Relaxed structures from a DFT study of Nb on Si's site at the Frank partial of vacancy type in Si (Fd-3m)

They can include metastable forms and reference structures, such as a clean host or a free molecule. Learned potentials proposed many of the starting structures, and made any amorphous part.

The defect in the dipole's cell (NbSi615, net moment 1 μB), relaxed in r2SCAN:
616
Lattice="21.269 -20.057 -2.2998 19.0102 20.057 1.6686 0 0 15.3992" pbc="T T T"
Si 31.857 -7.047 -0.557
Si 34.035 -6.047 -0.589
Si 34.049 -3.651 -0.614
Si 29.589 -3.13 -0.612
Si 36.286 -2.796 -0.621
Si 22.998 -13.385 -0.362
Si 23.03 -11.031 -0.365
Si 29.705 -10.592 -0.447
Si 25.255 -10.154 -0.394
Si 25.289 -7.792 -0.394
Si 20.739 -7.293 -0.356
Si 27.477 -6.783 -0.434
Si 20.73 -4.985 -0.35
Si 27.507 -4.403 -0.419
Si 22.928 -4.204 -0.359
Si 18.594 -1.126 -0.363
Si 18.446 -17.289 -0.34
Si 20.717 -16.532 -0.348
Si 20.745 -14.18 -0.342
Si 16.192 -13.328 -0.304
Si 16.209 -10.964 -0.296
Si 18.488 -10.341 -0.33
Si 18.502 -8.022 -0.336
Si 14.029 -6.882 -0.296
Si 14.042 -4.548 -0.331
Si 16.346 -4.165 -0.343
Si 22.748 -1.924 -0.286
Si 11.779 -9.717 -0.198
Si 11.741 -7.328 -0.166
Si 24.853 -1.097 -0.21
Si 7.383 -6.048 -0.091
Si 24.828 1.17 -0.109
Si 7.405 -3.635 -0.045
Si 9.671 -2.883 -0.048
Si 2.822 -0.405 0.044
Si 27.107 1.392 0.046
Si 7.31 0.43 0.131
Si 9.549 -0.348 0.241
Si 30.735 0.364 1.08
Si 32.969 -0.427 1.19
Si 30.733 -3.879 1.319
Si 32.915 -2.864 1.307
Si 13.182 -1.369 1.274
Si 39.711 -0.405 1.302
Si 37.466 0.382 1.278
Si 30.717 -6.312 1.369
Si 15.459 -1.13 1.435
Si 30.622 2.904 1.368
Si 32.892 3.651 1.363
Si 32.927 6.07 1.404
Si 21.96 10.486 1.425
Si 26.366 -13.255 1.536
Si 26.394 -10.876 1.525
Si 28.57 -9.872 1.484
Si 28.611 -7.48 1.479
Si 24.124 -7.129 1.539
Si 26.309 -3.846 1.531
Si 15.428 1.136 1.533
Si 28.562 7.351 1.483
Si 28.545 9.738 1.511
Si 21.865 -17.3 1.573
Si 24.12 -16.496 1.566
Si 17.325 -14.131 1.612
Si 24.141 -14.131 1.559
Si 19.601 -13.426 1.587
Si 19.629 -11.086 1.59
Si 21.88 -10.313 1.564
Si 15.122 -10.098 1.637
Si 21.899 -7.979 1.563
Si 15.115 -7.752 1.624
Si 17.403 -7.24 1.592
Si 17.422 -4.941 1.582
Si 24.122 -4.8 1.555
Si 19.638 -4.219 1.578
Si 12.974 -3.656 1.592
Si 19.605 -1.912 1.572
Si 21.745 -1.135 1.635
Si 17.536 1.964 1.609
Si 26.27 6.908 1.612
Si 24.222 11.001 1.562
Si 24.123 13.354 1.623
Si 12.851 -10.65 1.709
Si 26.063 -1.559 1.718
Si 21.692 1.166 1.687
Si 17.352 4.244 1.685
Si 23.939 4.214 1.672
Si 12.763 4.421 1.739
Si 26.248 4.575 1.65
Si 19.552 5.041 1.68
Si 19.518 7.357 1.697
Si 14.968 7.803 1.713
Si 21.755 8.133 1.678
Si 14.976 10.161 1.697
Si 17.186 11.045 1.659
Si 17.284 13.388 1.679
Si 19.571 14.091 1.717
Si 19.582 16.465 1.686
Si 21.841 17.263 1.667
Si 8.429 -6.996 1.821
Si 10.672 -6.369 1.785
Si 10.671 -3.95 1.834
Si 23.831 1.94 1.794
Si 12.784 6.798 1.752
Si 10.553 10.604 1.767
Si 3.974 -3.612 1.907
Si 6.242 -2.829 1.897
Si 3.994 2.789 1.943
Si 10.686 3.145 1.932
Si 6.226 3.657 1.934
Si 6.235 6.053 1.909
Si 8.41 7.059 1.877
Si 6.193 -0.409 2.027
Si 27.68 0.142 2.028
Si 3.959 0.392 1.978
Si 10.566 0.68 2.223
Si 29.716 -0.663 2.948
Si 12.602 -0.128 3.143
Si 34.087 0.401 3.14
Si 34.049 -3.651 3.235
Si 29.589 -3.13 3.237
Si 36.286 -2.796 3.224
Si 36.322 -0.402 3.189
Si 31.857 -7.046 3.293
Si 34.035 -6.046 3.26
Si 34.035 2.815 3.271
Si 36.307 3.56 3.259
Si 29.624 3.972 3.334
Si 31.875 7.018 3.346
Si 29.705 -10.591 3.403
Si 27.478 -6.784 3.416
Si 27.507 -4.404 3.431
Si 16.453 -1.894 3.381
Si 29.63 6.391 3.383
Si 18.446 -17.289 3.508
Si 20.717 -16.531 3.5
Si 20.745 -14.179 3.507
Si 22.999 -13.385 3.487
Si 16.192 -13.327 3.545
Si 23.03 -11.032 3.483
Si 18.489 -10.342 3.52
Si 25.255 -10.154 3.455
Si 18.502 -8.022 3.513
Si 25.289 -7.793 3.456
Si 20.739 -7.293 3.493
Si 20.73 -4.986 3.499
Si 14.042 -4.547 3.52
Si 16.346 -4.165 3.506
Si 22.928 -4.205 3.49
Si 18.593 -1.125 3.486
Si 18.54 1.177 3.538
Si 14.211 1.576 3.452
Si 25.184 7.778 3.544
Si 25.204 10.116 3.528
Si 27.474 10.671 3.457
Si 16.209 -10.964 3.553
Si 14.029 -6.882 3.555
Si 22.749 -1.925 3.563
Si 24.855 -1.099 3.638
Si 20.68 1.955 3.601
Si 27.319 3.681 3.575
Si 13.953 3.855 3.641
Si 20.644 4.264 3.595
Si 16.134 4.801 3.617
Si 22.855 5.003 3.59
Si 16.112 7.116 3.634
Si 22.881 7.314 3.582
Si 18.304 8.019 3.611
Si 18.241 10.346 3.611
Nb 20.752 10.458 3.575
Si 13.866 10.886 3.645
Si 20.715 13.086 3.573
Si 13.906 13.263 3.633
Si 16.138 14.125 3.609
Si 22.924 14.063 3.553
Si 16.162 16.487 3.601
Si 18.427 17.269 3.594
Si 11.779 -9.717 3.652
Si 11.741 -7.328 3.685
Si 24.828 1.168 3.736
Si 11.653 7.495 3.692
Si 11.689 9.885 3.686
Si 7.381 -6.05 3.765
Si 7.404 -3.636 3.805
Si 9.671 -2.884 3.801
Si 9.55 6.324 3.801
Si 2.822 -0.406 3.887
Si 0.578 0.377 3.863
Si 27.107 1.393 3.894
Si 7.362 2.869 3.861
Si 9.541 3.892 3.851
Si 7.31 0.43 3.976
Si 9.549 -0.348 4.09
Si 30.735 0.365 4.929
Si 32.969 -0.426 5.04
Si 13.181 -1.368 5.128
Si 39.712 -0.408 5.142
Si 37.466 0.381 5.125
Si 30.717 -6.311 5.219
Si 30.733 -3.879 5.169
Si 32.914 -2.863 5.156
Si 30.622 2.905 5.217
Si 32.892 3.652 5.212
Si 28.57 -9.872 5.335
Si 28.611 -7.48 5.329
Si 15.459 -1.131 5.285
Si 32.927 6.071 5.254
Si 28.562 7.351 5.333
Si 21.863 -17.298 5.421
Si 24.12 -16.496 5.416
Si 24.141 -14.13 5.409
Si 19.601 -13.427 5.437
Si 26.366 -13.255 5.386
Si 19.63 -11.087 5.438
Si 26.393 -10.876 5.375
Si 21.881 -10.314 5.413
Si 21.9 -7.98 5.413
Si 17.403 -7.24 5.441
Si 24.124 -7.129 5.388
Si 17.422 -4.941 5.432
Si 24.122 -4.8 5.405
Si 19.638 -4.219 5.427
Si 26.309 -3.847 5.38
Si 12.974 -3.656 5.445
Si 19.605 -1.912 5.42
Si 15.428 1.135 5.381
Si 28.545 9.737 5.366
Si 19.57 14.087 5.448
Si 17.325 -14.13 5.461
Si 15.122 -10.098 5.487
Si 15.116 -7.753 5.475
Si 21.745 -1.136 5.483
Si 21.692 1.166 5.534
Si 17.536 1.962 5.459
Si 17.352 4.242 5.529
Si 23.939 4.212 5.509
Si 26.248 4.575 5.498
Si 19.551 5.039 5.517
Si 26.27 6.908 5.464
Si 19.519 7.353 5.514
Si 21.761 8.117 5.502
Si 24.208 11 5.502
Si 17.283 13.387 5.534
Si 24.119 13.354 5.468
Si 19.582 16.462 5.495
Si 21.84 17.261 5.499
Si 12.851 -10.651 5.56
Si 10.673 -6.368 5.636
Si 26.063 -1.559 5.567
Si 23.831 1.939 5.637
Si 12.761 4.42 5.592
Si 12.781 6.797 5.607
Si 14.966 7.802 5.569
Si 14.972 10.16 5.585
Si 10.554 10.604 5.618
Si 17.18 11.044 5.566
Si 8.432 -6.998 5.674
Si 10.67 -3.949 5.685
Si 6.253 -2.808 5.746
Si 8.411 7.059 5.728
Si 21.952 10.461 5.724
Si 3.982 -3.561 5.756
Si 3.958 0.395 5.824
Si 3.994 2.791 5.791
Si 10.683 3.146 5.785
Si 6.227 3.657 5.783
Si 6.235 6.053 5.759
Si 6.197 -0.395 5.878
Si 27.68 0.142 5.877
Si 10.565 0.68 6.073
Si 29.717 -0.662 6.797
Si 36.323 -0.397 7.039
Si 12.604 -0.118 6.993
Si 34.086 0.402 6.99
Si 31.855 -7.045 7.144
Si 34.034 -6.043 7.111
Si 34.049 -3.649 7.085
Si 29.589 -3.129 7.087
Si 36.285 -2.79 7.075
Si 34.035 2.816 7.12
Si 36.306 3.562 7.107
Si 16.454 -1.895 7.231
Si 29.623 3.971 7.183
Si 29.631 6.39 7.233
Si 31.875 7.018 7.196
Si 22.998 -13.386 7.337
Si 23.029 -11.032 7.333
Si 29.7 -10.591 7.256
Si 25.253 -10.154 7.304
Si 25.288 -7.792 7.306
Si 20.74 -7.293 7.342
Si 27.476 -6.782 7.266
Si 20.73 -4.985 7.348
Si 27.506 -4.402 7.282
Si 22.928 -4.205 7.339
Si 18.594 -1.127 7.336
Si 14.219 1.586 7.302
Si 27.502 10.67 7.325
Si 18.442 -17.281 7.359
Si 20.716 -16.532 7.351
Si 20.745 -14.18 7.357
Si 16.193 -13.328 7.395
Si 16.213 -10.965 7.402
Si 18.491 -10.342 7.368
Si 18.503 -8.022 7.363
Si 14.03 -6.882 7.406
Si 14.043 -4.548 7.371
Si 16.346 -4.166 7.356
Si 22.749 -1.925 7.412
Si 18.54 1.173 7.387
Si 20.679 1.954 7.448
Si 27.318 3.68 7.424
Si 20.644 4.262 7.438
Si 22.86 4.989 7.432
Si 22.877 7.293 7.422
Si 25.179 7.778 7.392
Si 25.243 10.116 7.415
Si 20.68 13.453 7.431
Si 22.968 14.133 7.404
Si 18.428 17.263 7.423
Si 11.79 -9.719 7.509
Si 11.743 -7.33 7.535
Si 24.854 -1.098 7.485
Si 13.967 3.871 7.49
Si 16.156 4.825 7.466
Si 16.145 7.151 7.482
Si 11.65 7.495 7.545
Si 18.371 8.002 7.461
Si 11.676 9.885 7.544
Si 18.38 10.33 7.457
Si 13.847 10.888 7.509
Si 20.627 11.125 7.521
Si 13.903 13.265 7.484
Si 16.134 14.135 7.457
Si 16.16 16.495 7.45
Si 7.37 -6.056 7.613
Si 24.827 1.169 7.582
Si 7.399 -3.638 7.655
Si 9.668 -2.887 7.652
Si 2.823 -0.388 7.74
Si 0.574 0.379 7.71
Si 27.106 1.392 7.743
Si 7.361 2.873 7.713
Si 9.54 3.894 7.703
Si 9.548 6.325 7.653
Si 7.312 0.436 7.828
Si 9.548 -0.349 7.941
Si 30.735 0.365 8.779
Si 32.97 -0.425 8.89
Si 30.732 -3.877 9.019
Si 32.915 -2.861 9.007
Si 13.179 -1.366 8.976
Si 39.705 -0.381 9.001
Si 37.459 0.392 8.977
Si 30.716 -6.309 9.069
Si 15.457 -1.134 9.135
Si 30.621 2.904 9.067
Si 32.892 3.651 9.062
Si 32.928 6.07 9.104
Si 26.364 -13.255 9.237
Si 26.389 -10.877 9.225
Si 28.563 -9.871 9.184
Si 28.609 -7.479 9.179
Si 24.124 -7.128 9.238
Si 26.307 -3.844 9.231
Si 15.428 1.132 9.232
Si 28.56 7.348 9.183
Si 28.558 9.734 9.227
Si 21.862 -17.298 9.276
Si 24.119 -16.496 9.269
Si 17.325 -14.13 9.313
Si 24.139 -14.131 9.26
Si 19.601 -13.427 9.287
Si 19.63 -11.086 9.289
Si 21.881 -10.313 9.263
Si 15.132 -10.099 9.336
Si 21.9 -7.979 9.263
Si 15.118 -7.753 9.324
Si 17.405 -7.24 9.291
Si 17.423 -4.941 9.281
Si 24.121 -4.799 9.255
Si 19.639 -4.219 9.277
Si 12.972 -3.655 9.293
Si 19.606 -1.913 9.27
Si 21.745 -1.136 9.332
Si 17.535 1.956 9.308
Si 26.249 4.571 9.348
Si 26.267 6.904 9.312
Si 24.095 10.983 9.316
Si 24.104 13.343 9.322
Si 12.865 -10.653 9.408
Si 26.059 -1.556 9.418
Si 21.692 1.165 9.382
Si 17.352 4.234 9.381
Si 23.941 4.206 9.359
Si 12.768 4.425 9.44
Si 19.552 5.014 9.372
Si 19.54 7.32 9.379
Si 14.981 7.811 9.416
Si 21.779 8.047 9.363
Si 15.008 10.17 9.416
Si 21.808 10.361 9.385
Si 17.238 11.047 9.389
Si 17.278 13.398 9.381
Si 19.534 14.194 9.362
Si 19.565 16.539 9.367
Si 21.841 17.285 9.356
Si 8.426 -7 9.52
Si 10.669 -6.372 9.484
Si 10.668 -3.952 9.534
Si 23.832 1.934 9.486
Si 12.791 6.802 9.455
Si 10.546 10.606 9.473
Si 3.982 -3.555 9.607
Si 6.253 -2.806 9.597
Si 3.993 2.796 9.643
Si 10.688 3.148 9.633
Si 6.226 3.66 9.635
Si 6.234 6.055 9.61
Si 8.409 7.06 9.579
Si 6.198 -0.392 9.728
Si 27.678 0.143 9.727
Si 3.96 0.402 9.678
Si 10.566 0.682 9.922
Si 29.715 -0.662 10.647
Si 12.604 -0.117 10.843
Si 34.087 0.402 10.842
Si 34.049 -3.649 10.936
Si 29.588 -3.129 10.938
Si 36.285 -2.79 10.928
Si 36.323 -0.397 10.892
Si 31.855 -7.045 10.992
Si 34.034 -6.044 10.961
Si 34.034 2.816 10.971
Si 36.306 3.562 10.961
Si 29.623 3.97 11.034
Si 31.875 7.016 11.045
Si 29.7 -10.591 11.1
Si 27.476 -6.782 11.117
Si 27.506 -4.402 11.131
Si 16.453 -1.897 11.08
Si 29.629 6.388 11.083
Si 18.446 -17.288 11.21
Si 20.716 -16.531 11.203
Si 20.745 -14.179 11.208
Si 22.998 -13.385 11.188
Si 16.192 -13.327 11.246
Si 23.028 -11.031 11.184
Si 18.491 -10.342 11.221
Si 25.253 -10.153 11.156
Si 18.503 -8.022 11.213
Si 25.288 -7.792 11.156
Si 20.74 -7.292 11.193
Si 20.73 -4.985 11.199
Si 14.042 -4.547 11.219
Si 16.346 -4.166 11.206
Si 22.928 -4.202 11.19
Si 18.593 -1.129 11.186
Si 18.54 1.171 11.237
Si 14.219 1.587 11.152
Si 25.18 7.774 11.243
Si 25.188 10.117 11.228
Si 27.464 10.668 11.156
Si 16.213 -10.964 11.255
Si 11.791 -9.719 11.343
Si 14.03 -6.882 11.253
Si 22.748 -1.922 11.263
Si 24.852 -1.092 11.339
Si 20.68 1.945 11.301
Si 27.318 3.679 11.275
Si 13.968 3.872 11.34
Si 20.647 4.251 11.294
Si 16.157 4.825 11.316
Si 22.866 4.968 11.289
Si 16.15 7.152 11.332
Si 22.89 7.263 11.28
Si 18.376 8.001 11.308
Si 18.394 10.332 11.306
Si 13.87 10.89 11.346
Si 20.648 11.109 11.277
Si 13.904 13.267 11.333
Si 20.684 13.443 11.279
Si 16.133 14.138 11.309
Si 22.965 14.14 11.254
Si 16.157 16.5 11.301
Si 18.413 17.302 11.293
Si 11.743 -7.329 11.382
Si 24.825 1.176 11.438
Si 11.656 7.497 11.392
Si 11.69 9.888 11.386
Si 7.371 -6.056 11.461
Si 7.399 -3.638 11.504
Si 9.668 -2.887 11.501
Si 9.552 6.326 11.501
Si 2.823 -0.388 11.591
Si 0.574 0.379 11.572
Si 27.106 1.392 11.594
Si 7.363 2.874 11.563
Si 9.543 3.894 11.551
Si 7.313 0.437 11.679
Si 9.549 -0.348 11.79
Si 30.735 0.365 12.63
Si 32.969 -0.426 12.74
Si 13.181 -1.365 12.826
Si 37.466 0.382 12.83
Si 30.717 -6.311 12.919
Si 30.732 -3.879 12.869
Si 32.914 -2.863 12.857
Si 39.712 -0.407 12.86
Si 30.621 2.904 12.918
Si 32.892 3.651 12.913
Si 28.57 -9.872 13.034
Si 28.611 -7.48 13.028
Si 15.458 -1.133 12.985
Si 32.928 6.07 12.954
Si 28.56 7.348 13.033
Si 28.56 9.734 13.049
Si 21.865 -17.3 13.125
Si 24.12 -16.496 13.118
Si 24.141 -14.13 13.11
Si 19.601 -13.426 13.138
Si 26.366 -13.255 13.086
Si 19.63 -11.086 13.141
Si 26.393 -10.876 13.074
Si 21.881 -10.313 13.114
Si 21.899 -7.979 13.113
Si 17.403 -7.24 13.141
Si 24.124 -7.128 13.088
Si 17.422 -4.941 13.131
Si 24.121 -4.799 13.105
Si 19.638 -4.219 13.127
Si 26.308 -3.844 13.081
Si 12.973 -3.653 13.142
Si 19.606 -1.912 13.121
Si 15.428 1.132 13.082
Si 17.325 -14.132 13.162
Si 15.122 -10.098 13.186
Si 15.116 -7.753 13.173
Si 21.745 -1.135 13.185
Si 21.692 1.167 13.239
Si 17.535 1.956 13.158
Si 17.353 4.235 13.231
Si 23.939 4.213 13.225
Si 26.249 4.572 13.199
Si 19.553 5.015 13.223
Si 26.266 6.904 13.163
Si 19.54 7.32 13.227
Si 21.779 8.049 13.203
Si 21.809 10.362 13.159
Si 17.24 11.047 13.233
Si 24.096 10.984 13.155
Si 24.105 13.343 13.169
Si 17.278 13.399 13.231
Si 19.534 14.194 13.206
Si 19.565 16.539 13.214
Si 21.842 17.285 13.21
Si 12.851 -10.651 13.257
Si 10.675 -6.368 13.332
Si 26.06 -1.557 13.268
Si 23.831 1.94 13.347
Si 12.768 4.425 13.289
Si 12.792 6.803 13.304
Si 14.981 7.812 13.264
Si 15.009 10.17 13.264
Si 10.546 10.606 13.312
Si 8.434 -6.998 13.366
Si 10.671 -3.949 13.384
Si 6.253 -2.808 13.447
Si 8.409 7.059 13.426
Si 3.983 -3.561 13.459
Si 3.958 0.396 13.531
Si 3.993 2.791 13.494
Si 10.688 3.148 13.483
Si 6.226 3.657 13.485
Si 6.234 6.053 13.459
Si 6.197 -0.395 13.577
Si 27.679 0.143 13.578
Si 10.566 0.682 13.772
Si 29.715 -0.663 14.497
Si 36.322 -0.402 14.741
Si 12.604 -0.118 14.693
Si 34.087 0.4 14.691
Si 34.035 2.815 14.821
Si 36.307 3.56 14.81
Si 16.454 -1.895 14.931
Si 29.623 3.972 14.885
Si 29.631 6.39 14.932
Si 31.875 7.018 14.895
Si 14.219 1.587 15.001
Si 25.25 10.116 15.035
Si 27.507 10.671 14.984
Si 20.629 11.125 15.033
Si 18.54 1.175 15.088
Si 27.318 3.68 15.126
Si 22.872 7.307 15.145
Si 25.179 7.779 15.094
Si 20.681 13.454 15.126
Si 22.969 14.133 15.104
Si 20.679 1.956 15.154
Si 13.968 3.872 15.19
Si 20.643 4.265 15.151
Si 16.156 4.825 15.166
Si 22.858 5 15.153
Si 16.146 7.152 15.183
Si 11.651 7.495 15.239
Si 18.372 8.003 15.155
Si 11.677 9.885 15.228
Si 18.384 10.33 15.155
Si 13.848 10.887 15.183
Si 13.904 13.264 15.182
Si 16.134 14.134 15.161
Si 16.16 16.495 15.152
Si 18.428 17.264 15.163
Si 9.548 6.324 15.349
Si 0.579 0.377 15.419
Si 7.361 2.869 15.413
Si 9.54 3.891 15.4
